Relaxed structures from a DFT study of these cases:
- HfI4 adsorbed on a full inhibitor layer of pyridine (bound by pyridine → pyridine*; 2.5 per nm²) on bare Ru(0001)
- the reaction HfI4 → HfI3* + I* at a full inhibitor layer of pyridine (bound by pyridine → pyridine*; 2.5 per nm²) on bare Ru(0001)
- HfI4 adsorbed on a full inhibitor layer of pyridine (bound by pyridine → pyridine*; 2.5 per nm²), less one molecule per cell, on bare Ru(0001)
- the reaction HfI4 → HfI3* + I* at a full inhibitor layer of pyridine (bound by pyridine → pyridine*; 2.5 per nm²), less one molecule per cell, on bare Ru(0001)

They can include metastable forms and reference structures, such as a clean host or a free molecule. Learned potentials proposed many of the starting structures, and made any amorphous part.

A slab (C20H20HfI4N4Ru100), relaxed in r2SCAN+rVV10 with the first 50 atoms held:
149
Lattice="13.485 0 0 -6.7425 11.6784 0 0 0 27.5" pbc="T T F"
Ru 0 1.557 6
Ru 2.697 1.557 6
Ru 5.394 1.557 6
Ru 8.091 1.557 6
Ru 10.788 1.557 6
Ru -1.349 3.893 6
Ru 1.348 3.893 6
Ru 4.045 3.893 6
Ru 6.742 3.893 6
Ru 9.439 3.893 6
Ru -2.697 6.229 6
Ru 0 6.229 6
Ru 2.697 6.229 6
Ru 5.394 6.229 6
Ru 8.091 6.229 6
Ru -4.046 8.564 6
Ru -1.349 8.564 6
Ru 1.348 8.564 6
Ru 4.045 8.564 6
Ru 6.742 8.564 6
Ru -5.394 10.9 6
Ru -2.697 10.9 6
Ru 0 10.9 6
Ru 2.697 10.9 6
Ru 5.394 10.9 6
Ru 1.348 0.779 8.126
Ru 4.045 0.779 8.126
Ru 6.742 0.779 8.126
Ru 9.439 0.779 8.126
Ru 12.136 0.779 8.126
Ru 0 3.114 8.126
Ru 2.697 3.114 8.126
Ru 5.394 3.114 8.126
Ru 8.091 3.114 8.126
Ru 10.788 3.114 8.126
Ru -1.349 5.45 8.126
Ru 1.348 5.45 8.126
Ru 4.045 5.45 8.126
Ru 6.742 5.45 8.126
Ru 9.439 5.45 8.126
Ru -2.697 7.786 8.126
Ru 0 7.786 8.126
Ru 2.697 7.786 8.126
Ru 5.394 7.786 8.126
Ru 8.091 7.786 8.126
Ru -4.046 10.121 8.126
Ru -1.349 10.121 8.126
Ru 1.348 10.121 8.126
Ru 4.045 10.121 8.126
Ru 6.742 10.121 8.126
Ru -0.003 1.546 10.241
Ru 2.707 1.548 10.235
Ru 5.387 1.555 10.244
Ru 8.097 1.567 10.237
Ru 10.798 1.563 10.243
Ru -1.359 3.883 10.24
Ru -2.715 6.228 10.237
Ru 0.01 6.221 10.224
Ru 2.692 6.214 10.238
Ru 5.392 6.232 10.237
Ru 1.349 8.574 10.247
Ru 4.055 8.561 10.235
Ru 6.736 8.56 10.246
Ru 0.002 10.883 10.249
Ru 2.686 10.889 10.239
Ru 1.345 3.894 10.25
Ru 4.036 3.89 10.257
Ru 6.753 3.88 10.251
Ru 9.445 3.882 10.251
Ru 8.078 6.227 10.263
Ru -4.049 8.568 10.252
Ru -1.362 8.561 10.253
Ru -5.386 10.887 10.257
Ru -2.695 10.909 10.267
Ru 5.403 10.888 10.262
Ru 6.785 0.718 12.332
Ru 1.365 0.774 12.269
Ru 9.461 0.805 12.268
Ru 12.179 0.765 12.276
Ru 0.002 3.048 12.333
Ru 2.701 3.124 12.274
Ru 5.373 3.168 12.338
Ru 4.015 5.442 12.27
Ru 9.393 5.438 12.274
Ru -1.391 5.461 12.31
Ru 6.716 5.462 12.278
Ru 2.645 7.723 12.313
Ru -2.709 7.756 12.324
Ru -0.004 7.787 12.262
Ru -1.301 10.08 12.287
Ru 4.068 10.165 12.346
Ru 6.759 10.172 12.289
Ru 4.071 0.814 12.399
Ru 8.065 3.11 12.372
Ru 10.803 3.085 12.386
Ru 1.326 5.403 12.36
Ru 5.365 7.774 12.366
Ru 8.081 7.759 12.388
Ru 1.392 10.073 12.364
Ru -4.055 10.163 12.399
C 6.036 0.562 14.419
N 4.769 1.163 14.45
C 4.805 2.555 14.449
C 7.312 2.725 14.433
C -1.909 3.474 14.45
C 0.593 3.652 14.415
N 0.616 5.043 14.352
C -0.646 5.645 14.392
C 3.556 7.416 14.396
C 9.11 7.39 14.426
N -3.03 7.779 14.407
N 4.776 8.083 14.399
C -2.784 9.124 14.391
C 2.167 9.508 14.429
C 4.667 9.476 14.43
C 7.273 1.267 14.46
C -0.587 2.862 14.49
C 5.988 3.344 14.473
C -1.871 4.928 14.459
C 2.282 8.049 14.464
C 8.028 8.304 14.527
C -5.144 9.717 14.48
C -3.784 10.132 14.541
C 3.448 10.198 14.502
H -1.744 9.387 14.596
H 1.542 3.201 14.697
H 3.614 6.36 14.667
H 8.946 6.359 14.736
H -0.657 6.69 14.697
H 5.572 9.984 14.747
H 8.143 0.735 14.836
H 3.872 3.023 14.756
H 5.905 4.363 14.842
H -2.725 5.472 14.836
H 1.459 7.456 14.848
H -5.894 10.432 14.802
H -0.702 11.207 14.752
H -0.491 1.846 14.862
H 7.073 7.978 14.923
H -3.496 11.113 14.896
H 3.482 11.211 14.891
H 10.797 2.997 15.043
H 8.092 3.203 15.027
H 1.342 9.94 15
I 1.864 1.188 17.003
I -1.463 10.006 17.654
I 5.952 2.647 17.984
Hf 4.176 0.685 18.257
I 3.581 0.562 20.846

A slab (C20H20HfI4N4Ru100), relaxed in r2SCAN+rVV10 with the first 50 atoms held:
149
Lattice="13.485 0 0 -6.7425 11.6784 0 0 0 27.5" pbc="T T F"
Ru 0 1.557 6
Ru 2.697 1.557 6
Ru 5.394 1.557 6
Ru 8.091 1.557 6
Ru 10.788 1.557 6
Ru -1.349 3.893 6
Ru 1.348 3.893 6
Ru 4.045 3.893 6
Ru 6.742 3.893 6
Ru 9.439 3.893 6
Ru -2.697 6.229 6
Ru 0 6.229 6
Ru 2.697 6.229 6
Ru 5.394 6.229 6
Ru 8.091 6.229 6
Ru -4.046 8.564 6
Ru -1.349 8.564 6
Ru 1.348 8.564 6
Ru 4.045 8.564 6
Ru 6.742 8.564 6
Ru -5.394 10.9 6
Ru -2.697 10.9 6
Ru 0 10.9 6
Ru 2.697 10.9 6
Ru 5.394 10.9 6
Ru 1.348 0.779 8.126
Ru 4.045 0.779 8.126
Ru 6.742 0.779 8.126
Ru 9.439 0.779 8.126
Ru 12.136 0.779 8.126
Ru 0 3.114 8.126
Ru 2.697 3.114 8.126
Ru 5.394 3.114 8.126
Ru 8.091 3.114 8.126
Ru 10.788 3.114 8.126
Ru -1.349 5.45 8.126
Ru 1.348 5.45 8.126
Ru 4.045 5.45 8.126
Ru 6.742 5.45 8.126
Ru 9.439 5.45 8.126
Ru -2.697 7.786 8.126
Ru 0 7.786 8.126
Ru 2.697 7.786 8.126
Ru 5.394 7.786 8.126
Ru 8.091 7.786 8.126
Ru -4.046 10.121 8.126
Ru -1.349 10.121 8.126
Ru 1.348 10.121 8.126
Ru 4.045 10.121 8.126
Ru 6.742 10.121 8.126
Ru 2.71 1.549 10.247
Ru 8.088 1.543 10.224
Ru 10.79 1.551 10.242
Ru -1.354 3.896 10.247
Ru 1.338 3.899 10.247
Ru 6.748 3.896 10.233
Ru -0.004 6.224 10.23
Ru -4.041 8.567 10.242
Ru -1.357 8.558 10.24
Ru 4.044 8.561 10.236
Ru -0.006 1.557 10.253
Ru 5.402 1.574 10.261
Ru 4.051 3.896 10.269
Ru 9.438 3.893 10.25
Ru -2.699 6.22 10.252
Ru 2.697 6.23 10.256
Ru 5.392 6.224 10.253
Ru 8.089 6.228 10.256
Ru 1.353 8.567 10.252
Ru 6.749 8.569 10.253
Ru -5.399 10.886 10.263
Ru -2.694 10.905 10.261
Ru -0.001 10.891 10.258
Ru 2.697 10.889 10.26
Ru 5.401 10.899 10.257
Ru 1.336 0.791 12.293
Ru 4.072 0.792 12.294
Ru 6.746 0.759 12.327
Ru 9.467 0.787 12.283
Ru 12.106 0.789 12.289
Ru -0.012 3.104 12.294
Ru 2.687 3.133 12.293
Ru 10.794 3.086 12.265
Ru 6.732 5.435 12.301
Ru 9.435 5.433 12.273
Ru 1.325 5.451 12.272
Ru 4.003 5.457 12.3
Ru -2.667 7.77 12.309
Ru -0.002 7.766 12.259
Ru 5.405 7.769 12.317
Ru -1.324 10.114 12.309
Ru 1.319 10.097 12.308
Ru 6.741 10.158 12.297
Ru 8.14 3.116 12.377
Ru 5.361 3.157 12.416
Ru -1.355 5.422 12.38
Ru 2.624 7.767 12.419
Ru 8.096 7.776 12.356
Ru 4.053 10.137 12.367
Ru -4.058 10.176 12.4
C 6.326 3.886 14.331
C 3.927 7.092 14.347
C -2.686 9.348 14.276
C 6.894 1.107 14.442
C 8.013 2.073 14.405
C -4.056 7.434 14.425
N 5.087 7.844 14.401
N -2.783 7.97 14.379
C 2.47 9.049 14.434
C 4.918 9.222 14.441
C 7.722 3.467 14.458
H 10.902 3.549 14.519
N -1.41 5.262 14.532
C 8.241 8.215 14.506
C -5.087 9.659 14.478
H -1.668 9.732 14.464
C 3.658 9.875 14.506
C -3.784 10.231 14.525
I 1.278 2.342 14.567
C 5.272 2.911 14.558
H 6.105 4.926 14.602
H 4.069 6.021 14.557
C 2.618 7.63 14.557
H 9.401 6.384 14.718
H 1.52 9.488 14.741
H 8.985 1.733 14.76
H -0.3 6.979 14.788
H 5.792 9.77 14.765
H -5.9 10.291 14.819
H 7.159 0.136 14.888
H 8.421 4.146 14.934
H 7.344 7.785 14.937
H -3.614 11.224 14.928
H 4.341 3.257 14.998
H 1.843 7.002 14.977
H 3.594 10.857 14.962
N 5.68 1.641 15.052
C -2.034 4.246 15.157
C -0.748 6.139 15.309
C -1.995 4.05 16.525
C -0.634 5.998 16.681
Hf 5.741 0.907 16.889
H 10.961 3.208 16.954
I -0.371 9.938 17.14
H -0.067 6.729 17.241
C -1.265 4.933 17.309
I 3.314 1.361 17.955
I 7.555 2.427 18.189
H -1.196 4.799 18.381

A slab (C20H20HfI4N4Ru100), relaxed in r2SCAN+rVV10 with the first 50 atoms held:
149
Lattice="13.485 0 0 -6.7425 11.6784 0 0 0 27.5" pbc="T T F"
Ru 0 1.557 6
Ru 2.697 1.557 6
Ru 5.394 1.557 6
Ru 8.091 1.557 6
Ru 10.788 1.557 6
Ru -1.349 3.893 6
Ru 1.348 3.893 6
Ru 4.045 3.893 6
Ru 6.742 3.893 6
Ru 9.439 3.893 6
Ru -2.697 6.229 6
Ru 0 6.229 6
Ru 2.697 6.229 6
Ru 5.394 6.229 6
Ru 8.091 6.229 6
Ru -4.046 8.564 6
Ru -1.349 8.564 6
Ru 1.348 8.564 6
Ru 4.045 8.564 6
Ru 6.742 8.564 6
Ru -5.394 10.9 6
Ru -2.697 10.9 6
Ru 0 10.9 6
Ru 2.697 10.9 6
Ru 5.394 10.9 6
Ru 1.348 0.779 8.126
Ru 4.045 0.779 8.126
Ru 6.742 0.779 8.126
Ru 9.439 0.779 8.126
Ru 12.136 0.779 8.126
Ru 0 3.114 8.126
Ru 2.697 3.114 8.126
Ru 5.394 3.114 8.126
Ru 8.091 3.114 8.126
Ru 10.788 3.114 8.126
Ru -1.349 5.45 8.126
Ru 1.348 5.45 8.126
Ru 4.045 5.45 8.126
Ru 6.742 5.45 8.126
Ru 9.439 5.45 8.126
Ru -2.697 7.786 8.126
Ru 0 7.786 8.126
Ru 2.697 7.786 8.126
Ru 5.394 7.786 8.126
Ru 8.091 7.786 8.126
Ru -4.046 10.121 8.126
Ru -1.349 10.121 8.126
Ru 1.348 10.121 8.126
Ru 4.045 10.121 8.126
Ru 6.742 10.121 8.126
Ru 2.709 1.549 10.247
Ru 8.087 1.544 10.224
Ru 10.789 1.551 10.242
Ru -1.354 3.896 10.246
Ru 1.337 3.899 10.247
Ru 6.748 3.895 10.233
Ru 9.438 3.893 10.25
Ru -0.004 6.224 10.23
Ru -4.042 8.568 10.243
Ru -1.357 8.558 10.24
Ru 4.044 8.562 10.235
Ru -0.006 1.557 10.253
Ru 5.402 1.574 10.261
Ru 4.051 3.896 10.27
Ru -2.699 6.221 10.252
Ru 2.696 6.23 10.257
Ru 5.393 6.225 10.253
Ru 8.089 6.228 10.255
Ru 1.353 8.567 10.252
Ru 6.75 8.568 10.252
Ru -5.399 10.886 10.262
Ru -2.694 10.905 10.261
Ru -0.002 10.891 10.257
Ru 2.696 10.888 10.26
Ru 5.4 10.898 10.258
Ru 1.335 0.792 12.292
Ru 4.072 0.791 12.294
Ru 6.745 0.759 12.327
Ru 9.466 0.787 12.283
Ru 12.106 0.79 12.288
Ru -0.012 3.104 12.295
Ru 2.687 3.133 12.293
Ru 10.794 3.084 12.264
Ru 6.732 5.435 12.301
Ru 9.434 5.434 12.272
Ru 1.324 5.451 12.272
Ru 4.002 5.457 12.299
Ru -2.667 7.77 12.309
Ru -0.001 7.765 12.26
Ru 5.405 7.769 12.316
Ru -1.323 10.113 12.309
Ru 1.318 10.098 12.31
Ru 6.742 10.157 12.296
Ru 8.141 3.116 12.377
Ru 5.361 3.158 12.416
Ru -1.355 5.421 12.379
Ru 2.627 7.765 12.414
Ru 8.099 7.775 12.359
Ru 4.053 10.138 12.363
Ru -4.062 10.176 12.401
C 6.322 3.892 14.331
C 3.916 7.098 14.347
C -2.678 9.341 14.281
C 6.9 1.115 14.442
C 8.016 2.085 14.408
C -4.069 7.443 14.43
N 5.086 7.836 14.399
N -2.79 7.966 14.378
C 2.487 9.077 14.429
C 4.936 9.215 14.438
C 7.719 3.477 14.459
H 10.888 3.551 14.512
N -1.417 5.26 14.531
C 8.238 8.237 14.509
C -5.075 9.681 14.48
H -1.656 9.715 14.468
C 3.686 9.886 14.505
C -3.766 10.236 14.526
I 1.276 2.343 14.567
C 5.271 2.913 14.559
H 6.098 4.932 14.599
H 4.044 6.027 14.562
C 2.615 7.656 14.554
H 9.376 6.395 14.725
H 1.542 9.53 14.733
H 8.987 1.749 14.768
H -0.301 6.971 14.792
H 5.819 9.752 14.757
H -5.88 10.322 14.822
H 7.167 0.144 14.887
H 8.416 4.161 14.932
H 7.335 7.815 14.938
H -3.584 11.231 14.921
H 4.339 3.256 14.998
H 1.83 7.042 14.976
H 3.635 10.87 14.956
N 5.683 1.645 15.053
C -2.053 4.249 15.153
C -0.76 6.137 15.312
C -2.034 4.061 16.523
C -0.665 6.002 16.686
Hf 5.747 0.907 16.888
H 10.912 3.224 16.949
I -0.339 9.943 17.139
H -0.101 6.733 17.25
C -1.31 4.945 17.312
I 3.314 1.34 17.947
I 7.55 2.436 18.196
H -1.258 4.818 18.386

A slab (C15H15HfI4N3Ru100), relaxed in r2SCAN+rVV10 with the first 50 atoms held:
138
Lattice="13.485 0 0 -6.7425 11.6784 0 0 0 25" pbc="T T F"
Ru 0 1.557 6
Ru 2.697 1.557 6
Ru 5.394 1.557 6
Ru 8.091 1.557 6
Ru 10.788 1.557 6
Ru -1.349 3.893 6
Ru 1.348 3.893 6
Ru 4.045 3.893 6
Ru 6.742 3.893 6
Ru 9.439 3.893 6
Ru -2.697 6.229 6
Ru 0 6.229 6
Ru 2.697 6.229 6
Ru 5.394 6.229 6
Ru 8.091 6.229 6
Ru -4.046 8.564 6
Ru -1.349 8.564 6
Ru 1.348 8.564 6
Ru 4.045 8.564 6
Ru 6.742 8.564 6
Ru -5.394 10.9 6
Ru -2.697 10.9 6
Ru 0 10.9 6
Ru 2.697 10.9 6
Ru 5.394 10.9 6
Ru 1.348 0.779 8.126
Ru 4.045 0.779 8.126
Ru 6.742 0.779 8.126
Ru 9.439 0.779 8.126
Ru 12.136 0.779 8.126
Ru 0 3.114 8.126
Ru 2.697 3.114 8.126
Ru 5.394 3.114 8.126
Ru 8.091 3.114 8.126
Ru 10.788 3.114 8.126
Ru -1.349 5.45 8.126
Ru 1.348 5.45 8.126
Ru 4.045 5.45 8.126
Ru 6.742 5.45 8.126
Ru 9.439 5.45 8.126
Ru -2.697 7.786 8.126
Ru 0 7.786 8.126
Ru 2.697 7.786 8.126
Ru 5.394 7.786 8.126
Ru 8.091 7.786 8.126
Ru -4.046 10.121 8.126
Ru -1.349 10.121 8.126
Ru 1.348 10.121 8.126
Ru 4.045 10.121 8.126
Ru 6.742 10.121 8.126
Ru 2.692 1.565 10.21
Ru 8.091 1.57 10.219
Ru 10.798 1.555 10.234
Ru -1.359 3.892 10.235
Ru 9.447 3.892 10.245
Ru 0.012 6.228 10.232
Ru -4.047 8.556 10.248
Ru 1.345 8.565 10.245
Ru 4.053 8.561 10.242
Ru 6.742 8.556 10.245
Ru -2.688 10.888 10.239
Ru 2.687 10.886 10.246
Ru 5.392 1.539 10.253
Ru -0.01 1.565 10.26
Ru 1.339 3.883 10.254
Ru 4.034 3.868 10.27
Ru 6.749 3.878 10.26
Ru -2.687 6.231 10.255
Ru 2.704 6.228 10.266
Ru 5.399 6.225 10.251
Ru 8.088 6.232 10.256
Ru -1.354 8.555 10.272
Ru -5.401 10.894 10.263
Ru -0.009 10.903 10.269
Ru 5.391 10.884 10.261
Ru 1.335 0.754 12.283
Ru 3.958 0.755 12.322
Ru 6.811 0.759 12.341
Ru 9.458 0.799 12.274
Ru 12.155 0.759 12.276
Ru 2.702 3.065 12.308
Ru 8.134 3.118 12.309
Ru 10.8 3.096 12.286
Ru 4.051 5.417 12.283
Ru 6.764 5.424 12.301
Ru 9.438 5.411 12.256
Ru 1.362 5.457 12.316
Ru -2.74 7.773 12.332
Ru -0.014 7.776 12.282
Ru 5.4 7.769 12.328
Ru 8.122 7.767 12.342
Ru -4.096 10.137 12.336
Ru 1.351 10.102 12.283
Ru 6.746 10.153 12.292
Ru -0.021 3.049 12.418
Ru 5.372 3.107 12.351
Ru -1.368 5.455 12.382
Ru 2.696 7.776 12.359
Ru -1.316 10.128 12.37
Ru 4.021 10.173 12.392
N -3.937 7.922 14.129
H -3.568 10.039 14.134
Hf 5.157 1.112 14.439
C -1.099 3.475 14.44
C 1.273 4.057 14.401
N 1.044 5.407 14.399
C -0.297 5.816 14.399
C 3.697 7.48 14.439
N 5.021 7.93 14.403
C -4.334 9.227 14.396
C 5.19 9.295 14.376
C 2.792 9.76 14.424
C -1.388 4.903 14.49
C 2.574 8.333 14.499
C 4.132 10.242 14.537
C 0.261 3.057 14.56
H 2.307 3.766 14.614
I 5.562 4.502 14.618
H 6.209 9.633 14.576
I 8.202 1.63 14.662
H 9.291 5.916 14.652
H -0.449 6.842 14.732
H 1.984 10.419 14.732
H 11.605 2.788 14.763
H 3.565 6.457 14.761
C 9.005 6.936 14.908
H 1.648 7.956 14.918
H 4.345 11.233 14.923
H 0.542 2.092 14.964
H -2.297 5.226 14.979
I -0.948 10.023 15.141
C -5.114 9.534 15.525
H -5.3 10.579 15.739
C 8.194 7.193 15.992
C 7.893 8.519 16.326
I 3.452 1.557 16.607
H 7.82 6.363 16.575
H 7.295 8.743 17.201

A slab (C15H15HfI4N3Ru100), relaxed in r2SCAN+rVV10 with the first 50 atoms held:
138
Lattice="13.485 0 0 -6.7425 11.6784 0 0 0 25" pbc="T T F"
Ru 0 1.557 6
Ru 2.697 1.557 6
Ru 5.394 1.557 6
Ru 8.091 1.557 6
Ru 10.788 1.557 6
Ru -1.349 3.893 6
Ru 1.348 3.893 6
Ru 4.045 3.893 6
Ru 6.742 3.893 6
Ru 9.439 3.893 6
Ru -2.697 6.229 6
Ru 0 6.229 6
Ru 2.697 6.229 6
Ru 5.394 6.229 6
Ru 8.091 6.229 6
Ru -4.046 8.564 6
Ru -1.349 8.564 6
Ru 1.348 8.564 6
Ru 4.045 8.564 6
Ru 6.742 8.564 6
Ru -5.394 10.9 6
Ru -2.697 10.9 6
Ru 0 10.9 6
Ru 2.697 10.9 6
Ru 5.394 10.9 6
Ru 1.348 0.779 8.126
Ru 4.045 0.779 8.126
Ru 6.742 0.779 8.126
Ru 9.439 0.779 8.126
Ru 12.136 0.779 8.126
Ru 0 3.114 8.126
Ru 2.697 3.114 8.126
Ru 5.394 3.114 8.126
Ru 8.091 3.114 8.126
Ru 10.788 3.114 8.126
Ru -1.349 5.45 8.126
Ru 1.348 5.45 8.126
Ru 4.045 5.45 8.126
Ru 6.742 5.45 8.126
Ru 9.439 5.45 8.126
Ru -2.697 7.786 8.126
Ru 0 7.786 8.126
Ru 2.697 7.786 8.126
Ru 5.394 7.786 8.126
Ru 8.091 7.786 8.126
Ru -4.046 10.121 8.126
Ru -1.349 10.121 8.126
Ru 1.348 10.121 8.126
Ru 4.045 10.121 8.126
Ru 6.742 10.121 8.126
Ru -0.005 1.55 10.236
Ru 2.701 1.551 10.23
Ru -1.355 3.882 10.239
Ru 1.36 3.895 10.239
Ru -2.713 6.224 10.242
Ru 0.012 6.221 10.233
Ru -4.045 8.57 10.245
Ru -1.357 8.567 10.24
Ru 1.342 8.569 10.227
Ru 2.693 10.894 10.234
Ru 5.397 1.553 10.264
Ru 8.091 1.558 10.259
Ru 10.793 1.562 10.252
Ru 4.054 3.882 10.259
Ru 6.749 3.884 10.263
Ru 9.447 3.89 10.252
Ru 2.695 6.219 10.251
Ru 5.397 6.239 10.263
Ru 8.092 6.226 10.261
Ru 4.039 8.566 10.255
Ru 6.731 8.556 10.257
Ru -5.386 10.884 10.25
Ru -2.69 10.894 10.255
Ru 0.006 10.9 10.256
Ru 5.397 10.891 10.269
Ru 1.368 0.78 12.262
Ru 4.048 0.805 12.291
Ru 6.743 0.773 12.299
Ru 9.425 0.801 12.29
Ru 12.177 0.77 12.276
Ru 0.025 3.051 12.334
Ru 2.717 3.065 12.283
Ru 5.417 3.068 12.321
Ru 8.128 3.086 12.304
Ru 1.319 5.415 12.348
Ru 4.037 5.421 12.288
Ru 6.742 5.438 12.314
Ru 9.418 5.432 12.284
Ru -1.377 5.468 12.315
Ru 2.678 7.734 12.332
Ru -2.689 7.777 12.316
Ru 0 7.794 12.266
Ru 5.359 7.791 12.337
Ru -1.312 10.133 12.301
Ru 6.764 10.159 12.291
Ru 10.811 3.09 12.395
Ru 8.097 7.777 12.363
Ru 1.369 10.126 12.355
Ru 4.109 10.142 12.387
Ru -4.045 10.184 12.416
N 0.623 5.075 14.349
C 0.654 3.687 14.421
C -0.655 5.638 14.404
C 9.174 7.456 14.407
C 3.055 7.686 14.41
N -2.981 7.888 14.401
C 1.868 8.505 14.402
C -2.78 9.248 14.395
C 3.306 10.485 14.445
C -0.5 2.86 14.498
C -1.842 3.433 14.459
C -1.855 4.884 14.477
C 8.062 8.336 14.477
C 4.46 9.636 14.478
C -5.166 9.764 14.451
C 1.954 9.943 14.453
I 5.461 4.772 14.613
H -1.748 9.56 14.597
C -3.816 10.215 14.566
H 1.623 3.277 14.704
H 9.028 6.423 14.721
H 2.912 6.641 14.731
H -0.7 6.677 14.717
H 0.944 8.028 14.719
N 4.348 8.232 14.731
H -5.952 10.442 14.776
H 3.434 11.513 14.776
H -0.373 1.853 14.883
H -2.728 5.394 14.86
H 7.135 7.977 14.903
H 5.371 10.055 14.893
H 10.87 2.924 15.033
H 1.193 10.483 15.009
H -3.574 11.194 14.961
Hf 4.424 7.198 16.546
I 2.757 5.228 17.438
I 6.855 6.931 17.704
I 3.453 9.279 17.964

A slab (C15H15HfI4N3Ru100), relaxed in r2SCAN+rVV10 with the first 50 atoms held:
138
Lattice="13.485 0 0 -6.7425 11.6784 0 0 0 25" pbc="T T F"
Ru 0 1.557 6
Ru 2.697 1.557 6
Ru 5.394 1.557 6
Ru 8.091 1.557 6
Ru 10.788 1.557 6
Ru -1.349 3.893 6
Ru 1.348 3.893 6
Ru 4.045 3.893 6
Ru 6.742 3.893 6
Ru 9.439 3.893 6
Ru -2.697 6.229 6
Ru 0 6.229 6
Ru 2.697 6.229 6
Ru 5.394 6.229 6
Ru 8.091 6.229 6
Ru -4.046 8.564 6
Ru -1.349 8.564 6
Ru 1.348 8.564 6
Ru 4.045 8.564 6
Ru 6.742 8.564 6
Ru -5.394 10.9 6
Ru -2.697 10.9 6
Ru 0 10.9 6
Ru 2.697 10.9 6
Ru 5.394 10.9 6
Ru 1.348 0.779 8.126
Ru 4.045 0.779 8.126
Ru 6.742 0.779 8.126
Ru 9.439 0.779 8.126
Ru 12.136 0.779 8.126
Ru 0 3.114 8.126
Ru 2.697 3.114 8.126
Ru 5.394 3.114 8.126
Ru 8.091 3.114 8.126
Ru 10.788 3.114 8.126
Ru -1.349 5.45 8.126
Ru 1.348 5.45 8.126
Ru 4.045 5.45 8.126
Ru 6.742 5.45 8.126
Ru 9.439 5.45 8.126
Ru -2.697 7.786 8.126
Ru 0 7.786 8.126
Ru 2.697 7.786 8.126
Ru 5.394 7.786 8.126
Ru 8.091 7.786 8.126
Ru -4.046 10.121 8.126
Ru -1.349 10.121 8.126
Ru 1.348 10.121 8.126
Ru 4.045 10.121 8.126
Ru 6.742 10.121 8.126
Ru 2.703 1.56 10.242
Ru 10.787 1.562 10.246
Ru -1.35 3.887 10.246
Ru 1.334 3.886 10.241
Ru 4.025 3.898 10.194
Ru 6.76 3.893 10.23
Ru 0.013 6.227 10.228
Ru 4.053 8.566 10.249
Ru 6.748 8.561 10.229
Ru -5.386 10.895 10.244
Ru 0.002 10.894 10.232
Ru -0.001 1.558 10.255
Ru 5.395 1.558 10.256
Ru 8.082 1.562 10.26
Ru 9.449 3.897 10.261
Ru -2.693 6.229 10.262
Ru 2.699 6.228 10.259
Ru 5.408 6.23 10.251
Ru 8.102 6.232 10.252
Ru -4.044 8.571 10.267
Ru -1.354 8.566 10.253
Ru 1.355 8.566 10.254
Ru -2.695 10.899 10.255
Ru 2.706 10.899 10.267
Ru 5.383 10.896 10.275
Ru 1.37 0.775 12.277
Ru 3.996 0.816 12.312
Ru 9.476 0.776 12.277
Ru 12.144 0.77 12.281
Ru 2.728 3.095 12.279
Ru 5.37 3.111 12.27
Ru 10.798 3.096 12.289
Ru 4.082 5.437 12.288
Ru 9.434 5.442 12.277
Ru 1.396 5.463 12.346
Ru 6.724 5.465 12.306
Ru 0.005 7.78 12.271
Ru 2.664 7.802 12.296
Ru 5.385 7.822 12.314
Ru -1.319 10.12 12.29
Ru 1.339 10.115 12.299
Ru 6.782 10.171 12.257
Ru 6.734 0.774 12.368
Ru -0.01 3.035 12.415
Ru 8.11 3.104 12.359
Ru -1.348 5.445 12.357
Ru -2.687 7.77 12.375
Ru 8.089 7.773 12.384
Ru 4.068 10.137 12.406
Ru -4.052 10.158 12.437
N 4.539 8.684 14.104
H 3.147 7.093 14.263
C 1.453 4.328 14.415
N 1.059 5.639 14.426
C -0.321 5.892 14.382
C 8.99 7.276 14.417
Hf 6.076 2.312 14.511
C 0.54 3.214 14.516
C -0.858 3.483 14.482
C -1.306 4.869 14.48
N -3.109 7.487 14.464
C 8.043 8.336 14.511
C -2.674 8.773 14.494
C -4.945 9.703 14.515
H 5.918 10.228 14.451
C 3.351 8.133 14.569
C -3.539 9.925 14.553
C 4.902 9.896 14.646
H 2.489 4.158 14.707
H 8.692 6.279 14.738
H -0.593 6.899 14.694
I 0.242 11.084 14.692
I 5.484 5.239 14.762
H -1.643 8.897 14.805
H 0.924 2.29 14.932
H -1.539 2.727 14.857
H -2.26 5.126 14.924
H 7.069 8.127 14.938
H -5.58 10.489 14.911
I 8.83 3.067 15.027
H -3.145 10.841 14.976
C 2.644 8.669 15.628
C 4.172 10.5 15.683
H 1.773 8.129 15.978
H 4.536 11.439 16.082
C 3.06 9.871 16.206
I 4.007 1.722 16.301
H 2.525 10.3 17.043
